Relaxed point defects in AlNbO4 (C2/m)

Each is one defect in a periodic cell, named by the atoms that it adds and removes. Nearby atoms may have rearranged, and its site needn't be the most stable one. Unless it was free, the lattice is the bulk crystal's, which may come from another functional.

Co in place of one Al atom (Al15CoNb16O64), relaxed in r2SCAN:
96
Lattice="1.9789 7.5327 -6.1728 1.9789 -7.5327 -6.1728 -10.1562 0 -6.1743" pbc="T T T"
Co -4.343 0 -16.482
O -6.195 0 -16.267
O -4.231 -0.002 -14.561
Al -3.919 -1.893 -14.366
Al -3.919 1.894 -14.366
O -5.835 -1.88 -14.189
O 0.224 -0.001 -14.183
O -5.833 1.879 -14.189
Nb -6.389 -3.766 -13.972
Nb -6.386 -0.001 -13.969
Nb -6.389 3.766 -13.971
O -3.756 -1.872 -12.541
O 2.311 -0.001 -12.535
O -3.754 1.872 -12.541
O -6.542 -3.752 -12.167
O -0.461 -1.884 -12.161
O -6.525 -0.001 -12.163
O -0.462 1.882 -12.162
O -6.541 3.749 -12.166
Nb -3.908 -5.643 -10.732
Nb -3.896 -1.879 -10.734
Nb 2.192 -0.002 -10.731
Nb -3.896 1.877 -10.734
Nb -3.908 5.64 -10.733
O -4.454 -3.762 -10.525
O 1.631 -1.885 -10.508
O -4.445 -0.001 -10.511
O 1.63 1.883 -10.509
O -4.453 3.76 -10.523
Al -6.378 -3.74 -10.35
Al -0.291 -1.877 -10.34
Al -6.37 -0.001 -10.338
Al -0.291 1.875 -10.34
Al -6.378 3.74 -10.35
O -2.125 -5.658 -10.107
O -6.021 -5.631 -10.132
O -8.191 -3.758 -10.103
O 0.041 -3.765 -10.139
O -6.027 -1.876 -10.138
O -2.116 -1.877 -10.108
O -8.187 -0.001 -10.089
O 0.051 -0.001 -10.135
O -6.026 1.874 -10.137
O -2.117 1.875 -10.108
O -8.191 3.756 -10.104
O 0.041 3.763 -10.14
O -6.02 5.628 -10.133
O -2.126 5.657 -10.107
O -4.078 -5.635 -8.421
O -0.178 -5.649 -8.39
O -6.241 -3.762 -8.395
O 1.986 -3.769 -8.424
O -4.079 -1.882 -8.427
O -0.174 -1.883 -8.386
O -6.24 -0.001 -8.381
O 1.992 0 -8.416
O -4.079 1.88 -8.427
O -0.174 1.881 -8.387
O -6.241 3.761 -8.394
O 1.986 3.765 -8.423
O -4.078 5.633 -8.421
O -0.177 5.647 -8.39
Al 0.166 -3.766 -8.187
Al -5.901 -1.879 -8.183
Al 0.168 -0.001 -8.181
Al -5.901 1.878 -8.183
Al 0.166 3.764 -8.187
O -1.754 -3.765 -8.015
O -7.82 -1.888 -8.002
O -1.751 -0.001 -8.007
O -7.82 1.887 -8.003
O -1.754 3.764 -8.015
Nb -2.298 -5.649 -7.793
Nb -2.3 -1.883 -7.795
Nb -8.367 0 -7.772
Nb -2.299 1.883 -7.794
Nb -2.298 5.649 -7.794
O 0.332 -3.766 -6.366
O -5.728 -1.881 -6.363
O 0.341 -0.001 -6.357
O -5.728 1.879 -6.363
O 0.332 3.765 -6.366
O -2.448 -1.885 -5.99
O -8.474 0 -5.973
O -2.448 1.882 -5.99
Nb 0.184 -3.767 -4.561
Nb 0.19 -0.001 -4.551
Nb 0.185 3.765 -4.562
O -0.361 -1.883 -4.341
O -6.421 -0.001 -4.308
O -0.361 1.882 -4.341
Al -2.28 -1.883 -4.168
Al -2.28 1.882 -4.169
O -1.936 -0.001 -3.963
O 0.007 -0.001 -2.234
Al -1.812 -0.001 -2.012

Co in place of one Al atom (Al15CoNb16O64, charge +2, atomic moments summing to 1.9 μB), loosely relaxed in r2SCAN:
96
Lattice="1.9789 7.5327 -6.1728 1.9789 -7.5327 -6.1728 -10.1562 0 -6.1743" pbc="T T T"
Co -4.357 -0.001 -16.499
O -6.151 -0.001 -16.258
O -4.208 -0.001 -14.608
Al -3.907 -1.926 -14.335
Al -3.907 1.925 -14.336
O -5.821 -1.865 -14.175
O 0.231 -0.001 -14.18
O -5.821 1.864 -14.176
Nb -6.4 -3.757 -13.974
Nb -6.4 3.756 -13.974
Nb -6.411 0 -13.935
O -3.749 -1.859 -12.532
O 2.321 -0.001 -12.535
O -3.749 1.859 -12.532
O -6.553 -3.76 -12.167
O -0.465 -1.889 -12.163
O -0.465 1.886 -12.163
O -6.552 3.757 -12.167
O -6.563 -0.001 -12.141
Nb -3.874 -5.609 -10.726
Nb -3.892 -1.87 -10.72
Nb 2.157 -0.001 -10.744
Nb -3.891 1.868 -10.721
Nb -3.874 5.607 -10.726
O -4.484 -3.773 -10.533
O 1.634 -1.874 -10.519
O -4.448 -0.001 -10.513
O 1.635 1.872 -10.519
O -4.483 3.771 -10.532
Al -6.402 -3.688 -10.361
Al -6.401 3.688 -10.36
Al -0.294 -1.887 -10.343
Al -6.376 -0.001 -10.324
Al -0.294 1.885 -10.342
O 0.065 -0.001 -10.156
O -6.026 -5.683 -10.116
O -2.111 -5.667 -10.118
O -8.194 -3.762 -10.091
O 0.051 -3.766 -10.144
O -6.034 -1.865 -10.131
O -2.118 -1.883 -10.112
O -6.033 1.864 -10.131
O -2.118 1.882 -10.112
O -8.194 3.762 -10.09
O 0.051 3.764 -10.144
O -6.027 5.681 -10.116
O -2.111 5.666 -10.118
O -8.194 0 -10.041
O -4.08 -5.661 -8.45
O -4.08 5.659 -8.45
O -0.177 -5.65 -8.39
O -6.24 -3.765 -8.41
O 1.987 -3.754 -8.424
O -4.079 -1.888 -8.433
O -0.174 -1.88 -8.395
O -6.244 -0.001 -8.375
O 2.002 -0.001 -8.431
O -4.079 1.885 -8.433
O -0.174 1.878 -8.394
O -6.239 3.764 -8.409
O 1.986 3.752 -8.423
O -0.177 5.649 -8.39
Al 0.164 -3.762 -8.189
Al -5.893 -1.874 -8.179
Al 0.165 -0.001 -8.184
Al -5.892 1.873 -8.179
Al 0.164 3.76 -8.189
O -1.756 -3.769 -8.023
O -7.822 -1.878 -7.972
O -1.748 -0.001 -8.013
O -7.822 1.877 -7.972
O -1.756 3.767 -8.023
Nb -2.29 -5.648 -7.787
Nb -2.296 -1.882 -7.79
Nb -8.369 0 -7.814
Nb -2.295 1.882 -7.79
Nb -2.29 5.647 -7.787
O 0.333 -3.767 -6.369
O -5.729 -1.862 -6.356
O 0.369 -0.001 -6.364
O -5.729 1.861 -6.356
O 0.333 3.767 -6.369
O -2.438 -1.885 -5.99
O -2.438 1.882 -5.989
O -8.534 0 -5.928
Nb 0.181 -3.766 -4.571
Nb 0.188 -0.001 -4.568
Nb 0.181 3.762 -4.571
O -6.488 -0.001 -4.352
O -0.346 -1.882 -4.338
O -0.346 1.88 -4.338
Al -2.262 -1.885 -4.172
Al -2.262 1.883 -4.172
O -1.916 -0.001 -3.967
O 0.015 -0.001 -2.215
Al -1.818 -0.001 -2.021

Co in place of one Al atom (Al15CoNb16O64, charge +4, atomic moments summing to 3.6 μB), loosely relaxed in r2SCAN:
96
Lattice="1.9789 7.5327 -6.1728 1.9789 -7.5327 -6.1728 -10.1562 0 -6.1743" pbc="T T T"
Co -4.352 -0.001 -16.516
O -6.143 -0.001 -16.238
O -4.211 0 -14.619
Al -3.903 -1.928 -14.336
Al -3.904 1.928 -14.336
O -5.819 -1.863 -14.179
O 0.231 -0.001 -14.164
O -5.819 1.863 -14.179
Nb -6.406 -3.748 -13.975
Nb -6.407 3.748 -13.975
Nb -6.416 0.001 -13.936
O -3.747 -1.86 -12.536
O 2.337 -0.001 -12.538
O -3.747 1.86 -12.536
O -6.567 -3.743 -12.171
O -0.469 -1.891 -12.159
O -0.469 1.887 -12.159
O -6.566 3.74 -12.171
O -6.565 0 -12.14
Nb -3.869 -5.607 -10.724
Nb -3.894 -1.873 -10.727
Nb 2.161 -0.001 -10.749
Nb -3.893 1.87 -10.726
Nb -3.869 5.606 -10.724
O -4.492 -3.774 -10.538
O 1.636 -1.874 -10.528
O -4.439 -0.001 -10.514
O 1.637 1.872 -10.527
O -4.492 3.773 -10.536
Al -6.406 -3.672 -10.365
Al -6.406 3.671 -10.365
Al -0.298 -1.885 -10.342
Al -6.368 0 -10.328
Al -0.297 1.883 -10.342
O 0.048 -3.765 -10.156
O 0.061 -0.001 -10.166
O 0.048 3.763 -10.156
O -6.036 -5.684 -10.117
O -2.106 -5.652 -10.106
O -8.193 -3.745 -10.082
O -6.036 -1.859 -10.129
O -2.12 -1.885 -10.098
O -6.036 1.858 -10.128
O -2.12 1.883 -10.098
O -8.193 3.745 -10.083
O -6.037 5.684 -10.117
O -2.106 5.652 -10.106
O -8.191 0 -10.026
O -4.08 -5.656 -8.453
O -4.08 5.655 -8.453
O -0.18 -5.651 -8.397
O -6.248 -3.761 -8.409
O 1.981 -3.751 -8.44
O -4.08 -1.89 -8.437
O -0.176 -1.879 -8.401
O -6.245 0 -8.377
O 2.004 -0.001 -8.443
O -4.08 1.888 -8.436
O -0.175 1.877 -8.401
O 1.981 3.749 -8.439
O -6.248 3.76 -8.41
O -0.18 5.649 -8.396
Al 0.169 -3.761 -8.182
Al -5.888 -1.873 -8.168
Al 0.177 -0.001 -8.181
Al -5.887 1.872 -8.168
Al 0.169 3.759 -8.182
O -1.751 -3.77 -7.993
O -1.744 -0.001 -7.983
O -1.751 3.768 -7.994
O -7.827 -1.869 -7.924
Nb -8.368 0 -7.878
O -7.828 1.868 -7.923
Nb -2.299 -5.654 -7.79
Nb -2.3 -1.886 -7.806
Nb -2.3 1.885 -7.805
Nb -2.299 5.652 -7.79
O 0.347 -3.769 -6.373
O -5.717 -1.859 -6.352
O 0.382 0 -6.369
O -5.716 1.859 -6.352
O 0.346 3.769 -6.373
O -2.438 -1.887 -5.99
O -2.438 1.883 -5.989
O -8.536 0 -5.895
Nb 0.189 -3.763 -4.575
Nb 0.186 -0.001 -4.58
Nb 0.189 3.76 -4.575
O -0.349 -1.88 -4.346
O -6.477 -0.001 -4.348
O -0.349 1.878 -4.346
Al -2.261 -1.886 -4.172
Al -2.261 1.884 -4.171
O -1.919 -0.001 -3.983
O 0.01 0 -2.228
Al -1.82 -0.001 -2.015

Co in place of one Al atom (Al15CoNb16O64, charge -2, atomic moments summing to 2 μB), loosely relaxed in r2SCAN:
96
Lattice="1.9789 7.5327 -6.1728 1.9789 -7.5327 -6.1728 -10.1562 0 -6.1743" pbc="T T T"
Co -4.318 0 -16.598
O -6.269 -0.002 -16.274
Al -3.932 -1.869 -14.364
O -4.254 -0.001 -14.43
Al -3.932 1.868 -14.364
O -5.843 -1.895 -14.21
O 0.207 -0.001 -14.204
O -5.843 1.894 -14.211
Nb -6.372 -3.777 -13.962
Nb -6.359 0 -14
Nb -6.372 3.776 -13.962
O 2.311 0 -12.559
O -3.756 -1.907 -12.537
O -3.756 1.907 -12.537
O -6.516 -3.751 -12.152
O -0.451 -1.879 -12.165
O -6.514 -0.001 -12.185
O -0.452 1.877 -12.165
O -6.516 3.749 -12.152
Nb -3.956 -5.658 -10.724
Nb -3.886 -1.877 -10.735
Nb 2.166 -0.002 -10.739
Nb -3.887 1.875 -10.735
Nb -3.956 5.655 -10.724
O -4.413 -3.712 -10.483
O 1.622 -1.9 -10.505
O -4.449 -0.001 -10.518
O 1.622 1.898 -10.506
O -4.413 3.71 -10.483
Al -6.365 -0.001 -10.365
Al -6.346 -3.726 -10.329
Al -0.29 -1.88 -10.343
Al -0.29 1.878 -10.343
Al -6.346 3.724 -10.329
O -8.199 -0.001 -10.174
O -2.137 -5.554 -10.07
O -5.974 -5.545 -10.101
O -8.179 -3.751 -10.112
O 0.038 -3.761 -10.134
O -6.03 -1.868 -10.14
O -2.104 -1.865 -10.092
O 0.03 -0.001 -10.13
O -6.03 1.867 -10.14
O -2.104 1.864 -10.092
O -8.179 3.75 -10.112
O 0.038 3.759 -10.134
O -5.974 5.543 -10.1
O -2.138 5.552 -10.07
O -4.086 -5.618 -8.376
O -0.174 -5.646 -8.392
O 1.99 -3.78 -8.427
O -6.241 -3.743 -8.363
O -4.081 -1.858 -8.409
O -0.166 -1.884 -8.383
O -6.239 -0.001 -8.41
O 1.981 -0.001 -8.414
O -4.081 1.857 -8.409
O -0.166 1.882 -8.383
O -6.241 3.741 -8.364
O 1.99 3.779 -8.427
O -4.086 5.616 -8.376
O -0.174 5.645 -8.392
Al 0.175 -3.766 -8.181
Al -5.91 -1.867 -8.177
Al 0.174 -0.001 -8.192
Al -5.91 1.866 -8.177
Al 0.175 3.765 -8.181
O -1.742 -3.753 -7.98
O -7.828 -1.897 -8.048
O -1.751 -0.001 -8.007
O -7.828 1.896 -8.047
O -1.741 3.752 -7.98
Nb -8.383 -0.001 -7.866
Nb -2.304 -5.645 -7.812
Nb -2.301 -1.88 -7.793
Nb -2.301 1.88 -7.793
Nb -2.304 5.644 -7.812
O 0.349 -3.764 -6.361
O -5.77 -1.87 -6.363
O 0.303 0 -6.374
O -5.769 1.87 -6.363
O 0.349 3.764 -6.361
O -8.48 -0.002 -6.092
O -2.472 -1.878 -5.987
O -2.472 1.875 -5.987
Nb 0.156 -0.001 -4.564
Nb 0.193 -3.766 -4.549
Nb 0.193 3.763 -4.55
O -0.388 -1.886 -4.358
O -0.388 1.884 -4.358
Al -2.316 -1.895 -4.165
O -6.128 -0.001 -4.186
Al -2.316 1.893 -4.165
O -1.986 -0.001 -3.98
O -0.033 -0.001 -2.313
Al -1.825 -0.001 -2.02

Co in place of one Al atom (Al15CoNb16O64, charge -1, atomic moments summing to 3 μB), loosely relaxed in r2SCAN:
96
Lattice="1.9789 7.5327 -6.1728 1.9789 -7.5327 -6.1728 -10.1562 0 -6.1743" pbc="T T T"
Co -4.425 0 -16.575
O -6.315 -0.004 -16.247
Al -3.923 -1.864 -14.36
O -4.278 -0.001 -14.429
Al -3.923 1.863 -14.359
O -5.847 -1.894 -14.194
O 0.219 -0.001 -14.199
O -5.848 1.892 -14.196
Nb -6.375 -3.771 -13.962
Nb -6.384 -0.001 -13.983
Nb -6.375 3.77 -13.962
O 2.307 0 -12.553
O -3.745 -1.907 -12.535
O -3.746 1.907 -12.535
O -6.515 -3.774 -12.155
O -0.461 -1.877 -12.156
O -6.522 -0.001 -12.173
O -0.46 1.875 -12.156
O -6.515 3.771 -12.155
Nb -3.907 -5.652 -10.728
Nb -3.889 -1.882 -10.735
Nb 2.126 -0.002 -10.74
Nb -3.889 1.879 -10.735
Nb -3.908 5.65 -10.728
O -4.418 -3.738 -10.5
O 1.607 -1.899 -10.508
O -4.445 -0.001 -10.521
O 1.609 1.897 -10.507
O -4.418 3.736 -10.5
Al -6.358 -0.001 -10.358
Al -6.344 -3.747 -10.329
Al -0.3 -1.89 -10.335
Al -0.299 1.888 -10.335
Al -6.344 3.746 -10.329
O -8.189 -0.001 -10.161
O -5.959 -5.582 -10.099
O -2.119 -5.594 -10.083
O -8.176 -3.768 -10.11
O 0.04 -3.768 -10.131
O -6.021 -1.879 -10.142
O -2.112 -1.878 -10.091
O 0.019 -0.001 -10.129
O -6.022 1.877 -10.142
O -2.112 1.877 -10.091
O -8.176 3.767 -10.109
O 0.041 3.766 -10.131
O -5.959 5.581 -10.098
O -2.119 5.593 -10.084
O -4.071 -5.648 -8.392
O -0.168 -5.649 -8.388
O -6.239 -3.754 -8.369
O 1.994 -3.774 -8.422
O -4.08 -1.87 -8.414
O -0.174 -1.886 -8.381
O -6.235 -0.001 -8.408
O 1.964 -0.001 -8.4
O -4.08 1.868 -8.414
O -0.174 1.885 -8.381
O -6.239 3.753 -8.369
O 1.994 3.773 -8.422
O -4.071 5.647 -8.392
O -0.168 5.648 -8.388
Al 0.173 -3.768 -8.18
Al -5.903 -1.878 -8.182
Al 0.159 -0.001 -8.186
Al -5.903 1.876 -8.182
Al 0.173 3.767 -8.18
O -7.823 -1.891 -8.053
O -7.823 1.889 -8.051
O -1.745 -3.763 -7.989
O -1.76 0 -8.008
O -1.745 3.762 -7.989
Nb -8.374 -0.001 -7.868
Nb -2.297 -5.649 -7.793
Nb -2.301 -1.884 -7.79
Nb -2.301 1.884 -7.79
Nb -2.297 5.649 -7.793
O 0.347 -3.769 -6.359
O -5.752 -1.887 -6.366
O 0.299 0 -6.37
O -5.751 1.887 -6.366
O 0.347 3.768 -6.359
O -8.522 -0.003 -6.103
O -2.458 -1.883 -5.985
O -2.458 1.88 -5.985
Nb 0.197 -3.769 -4.551
Nb 0.169 -0.001 -4.566
Nb 0.197 3.767 -4.551
O -0.368 -1.887 -4.352
O -0.368 1.886 -4.352
O -6.242 -0.001 -4.315
Al -2.289 -1.891 -4.165
Al -2.289 1.89 -4.165
O -1.963 -0.001 -3.977
O -0.015 0 -2.305
Al -1.818 0 -2.019

Co in place of one Al atom (Al15CoNb16O64, charge +3, atomic moments summing to 2.7 μB), loosely relaxed in r2SCAN:
96
Lattice="1.9789 7.5327 -6.1728 1.9789 -7.5327 -6.1728 -10.1562 0 -6.1743" pbc="T T T"
Co -4.353 -0.001 -16.51
O -6.146 -0.001 -16.24
O -4.21 0 -14.616
Al -3.9 -1.929 -14.331
Al -3.9 1.928 -14.331
O -5.819 -1.863 -14.177
O 0.231 -0.001 -14.179
O -5.819 1.862 -14.177
Nb -6.404 -3.75 -13.976
Nb -6.404 3.75 -13.975
Nb -6.416 0 -13.936
O -3.752 -1.86 -12.533
O 2.328 -0.001 -12.54
O -3.752 1.859 -12.533
O -6.562 -3.747 -12.169
O -0.465 -1.889 -12.16
O -0.464 1.886 -12.161
O -6.562 3.744 -12.169
O -6.567 -0.001 -12.139
Nb 2.154 -0.001 -10.751
Nb -3.866 -5.607 -10.721
Nb -3.89 -1.871 -10.718
Nb -3.89 1.87 -10.718
Nb -3.866 5.605 -10.721
O -4.493 -3.775 -10.536
O 1.64 -1.873 -10.523
O -4.446 -0.001 -10.516
O 1.64 1.871 -10.523
O -4.493 3.774 -10.534
Al -6.408 -3.676 -10.361
Al -6.407 3.675 -10.361
Al -0.297 -1.889 -10.343
Al -6.371 -0.001 -10.325
Al -0.297 1.887 -10.344
O 0.07 -0.001 -10.162
O -6.04 -5.687 -10.114
O -2.105 -5.661 -10.115
O 0.056 -3.766 -10.147
O -8.197 -3.748 -10.083
O -6.041 -1.861 -10.128
O -2.119 -1.887 -10.113
O -6.041 1.86 -10.127
O -2.118 1.886 -10.113
O -8.197 3.748 -10.083
O 0.056 3.764 -10.146
O -6.041 5.686 -10.113
O -2.105 5.659 -10.115
O -8.195 0 -10.029
O -4.079 -5.661 -8.454
O -4.079 5.659 -8.455
O -0.177 -5.65 -8.392
O -6.244 -3.763 -8.409
O 1.985 -3.753 -8.428
O -4.079 -1.888 -8.438
O -0.172 -1.879 -8.397
O -6.243 -0.001 -8.377
O 2.001 -0.001 -8.434
O -4.078 1.886 -8.438
O -0.172 1.877 -8.397
O 1.985 3.749 -8.427
O -6.244 3.762 -8.409
O -0.177 5.649 -8.392
Al 0.162 -3.76 -8.193
Al -5.883 -1.873 -8.169
Al 0.163 -0.001 -8.189
Al -5.883 1.872 -8.169
Al 0.161 3.758 -8.193
O -1.754 -3.769 -8.021
O -1.746 -0.001 -8.015
O -1.755 3.768 -8.022
O -7.825 -1.87 -7.933
Nb -8.365 0 -7.864
O -7.825 1.869 -7.932
Nb -2.29 -5.647 -7.782
Nb -2.296 -1.882 -7.791
Nb -2.296 1.881 -7.791
Nb -2.291 5.646 -7.781
O 0.338 -3.769 -6.373
O -5.722 -1.86 -6.351
O 0.377 -0.001 -6.369
O -5.721 1.859 -6.351
O 0.337 3.769 -6.373
O -2.439 -1.885 -5.991
O -2.439 1.882 -5.991
O -8.535 -0.001 -5.901
Nb 0.18 -3.764 -4.576
Nb 0.18 -0.002 -4.579
Nb 0.18 3.761 -4.576
O -0.345 -1.88 -4.343
O -6.478 -0.001 -4.349
O -0.344 1.878 -4.344
Al -2.26 -1.887 -4.178
Al -2.26 1.885 -4.178
O -1.911 -0.001 -3.97
O 0.013 -0.001 -2.214
Al -1.823 -0.001 -2.025

Co in place of one Al atom (Al31CoNb32O128, charge +1, atomic moments summing to 1 μB), loosely relaxed in r2SCAN:
192
Lattice="12.1351 7.5327 0.0015 -12.1351 7.5327 -0.0015 8.1773 0 12.3471" pbc="T T T"
O 1.63 3.756 0.192
O -4.422 5.648 0.191
O 7.715 5.65 0.195
O -10.487 7.532 0.22
O 1.644 7.533 0.193
O -4.421 9.418 0.191
O 7.714 9.417 0.196
O 1.63 11.311 0.192
Nb -1.796 3.765 1.613
Nb -7.844 5.633 1.614
Nb 4.278 5.65 1.622
Nb -1.786 7.532 1.617
Nb 10.351 7.532 1.616
Nb -7.844 9.432 1.614
Nb 4.278 9.415 1.622
Nb -1.796 11.299 1.613
O 3.699 3.75 1.831
O -2.332 5.647 1.838
O 9.805 5.66 1.837
O -8.425 7.533 1.82
O 3.737 7.533 1.834
O -2.332 9.418 1.838
O 9.805 9.406 1.838
O 3.699 11.315 1.831
Al 1.782 3.82 1.997
Al 7.879 5.649 2.012
Al -4.248 5.652 2.008
Co -10.301 7.532 2.028
Al 1.808 7.533 2.012
Al -4.248 9.413 2.008
Al 7.879 9.416 2.013
Al 1.782 11.245 1.997
O 2.15 1.848 2.233
O -3.913 3.766 2.212
O -0.018 3.758 2.249
O 6.055 5.643 2.243
O -6.075 5.659 2.235
O 2.145 5.659 2.213
O -3.912 7.533 2.214
O 8.232 7.532 2.209
O -6.074 9.407 2.235
O 2.146 9.406 2.213
O 6.055 9.422 2.243
O -3.913 11.299 2.212
O -0.017 11.307 2.249
O 2.149 13.217 2.233
O -0.011 7.532 2.251
O 12.156 7.532 2.274
O 4.098 1.888 3.915
O -1.973 3.756 3.93
O 1.936 3.763 3.941
O 4.094 5.641 3.923
O -1.97 7.532 3.931
O 10.168 7.533 3.93
O 14.104 7.534 3.95
O 4.094 9.424 3.923
O -1.973 11.309 3.93
O 1.936 11.303 3.941
O 4.097 13.179 3.914
O -4.138 5.648 3.961
O 8 5.651 3.961
O 1.934 7.532 3.966
O -4.137 9.417 3.961
O 8 9.414 3.961
Al 2.285 1.904 4.184
Al 8.34 3.769 4.167
Al 2.275 5.653 4.17
Al -3.791 7.533 4.166
Al 8.339 7.533 4.168
Al 2.275 9.412 4.17
Al 8.34 11.297 4.167
Al 2.284 13.162 4.184
O 0.369 1.872 4.348
O 6.419 3.764 4.336
O 0.353 5.643 4.343
O -5.714 7.532 4.337
O 6.418 7.532 4.334
O 0.353 9.422 4.342
O 6.419 11.301 4.336
O 0.368 13.194 4.347
Nb 5.878 1.883 4.564
Nb -0.197 3.762 4.559
Nb 5.873 5.649 4.561
Nb -0.193 7.533 4.563
Nb 11.933 7.533 4.575
Nb 5.873 9.416 4.561
Nb -0.197 11.303 4.559
Nb 5.877 13.183 4.564
O 2.45 1.864 5.989
O 8.508 3.763 5.986
O 2.442 5.638 5.986
O -3.623 7.532 5.989
O 8.516 7.532 5.985
O 2.442 9.425 5.986
O 8.507 11.3 5.986
O 2.449 13.2 5.989
O 5.727 1.881 6.366
O -0.34 3.76 6.363
O 5.731 5.65 6.364
O -0.347 7.534 6.367
O 11.794 7.534 6.376
O 5.731 9.417 6.364
O -0.339 11.307 6.363
O 5.727 13.186 6.366
Nb 2.298 1.881 7.8
Nb 8.365 3.766 7.791
Nb 2.299 5.649 7.793
Nb -3.769 7.532 7.794
Nb 8.367 7.532 7.792
Nb 2.299 9.416 7.793
Nb 8.365 11.299 7.791
Nb 2.298 13.184 7.8
O 7.82 1.88 8.012
O 1.75 3.763 8.008
O 7.82 5.648 8.009
O 1.75 7.533 8.006
O 13.883 7.533 8.015
O 7.82 9.417 8.009
O 1.75 11.303 8.007
O 7.82 13.184 8.012
Al 5.9 1.883 8.189
Al -0.169 3.766 8.186
Al 5.9 5.65 8.186
Al -0.168 7.533 8.187
Al 11.965 7.533 8.199
Al 5.9 9.415 8.186
Al -0.169 11.299 8.186
Al 5.9 13.182 8.189
O 4.078 1.879 8.426
O 6.241 3.765 8.386
O 10.144 3.761 8.429
O 0.169 5.65 8.388
O 4.078 5.648 8.42
O 12.306 5.65 8.394
O -5.89 7.533 8.387
O 6.242 7.532 8.386
O 10.144 7.533 8.428
O 0.169 9.416 8.388
O 4.078 9.417 8.42
O 12.306 9.416 8.394
O 6.241 11.3 8.386
O 10.144 11.304 8.429
O 4.078 13.186 8.426
O -1.99 7.532 8.453
O 6.027 1.882 10.141
O 8.186 3.764 10.103
O 12.089 3.764 10.14
O 2.12 5.649 10.1
O 6.024 5.648 10.137
O 14.253 5.65 10.106
O -3.945 7.533 10.122
O -0.042 7.533 10.144
O 8.185 7.532 10.104
O 12.091 7.533 10.147
O 2.12 9.416 10.1
O 6.024 9.417 10.137
O 14.253 9.416 10.106
O 8.186 11.301 10.103
O 12.089 11.301 10.14
O 6.027 13.184 10.141
Al 6.363 3.766 10.336
Al 0.301 5.648 10.335
Al 12.431 5.648 10.344
Al 6.364 7.532 10.338
Al 18.497 7.533 10.337
Al 0.301 9.417 10.335
Al 12.431 9.417 10.344
Al 6.363 11.299 10.336
O 4.445 3.765 10.515
O 10.51 5.647 10.523
O -1.62 5.657 10.534
O 4.445 7.533 10.515
O 16.583 7.533 10.526
O -1.62 9.409 10.534
O 10.51 9.419 10.523
O 4.445 11.3 10.515
Nb 9.963 3.766 10.729
Nb 16.034 5.649 10.737
Nb 3.898 5.65 10.732
Nb -2.165 7.532 10.733
Nb 9.962 7.533 10.735
Nb 3.898 9.415 10.732
Nb 16.034 9.417 10.737
Nb 9.963 11.299 10.729
O 6.533 3.762 12.159
O 0.478 5.648 12.159
O 12.598 5.638 12.167
O 6.534 7.532 12.16
O 18.674 7.532 12.166
O 0.479 9.416 12.16
O 12.598 9.425 12.167
O 6.533 11.302 12.159
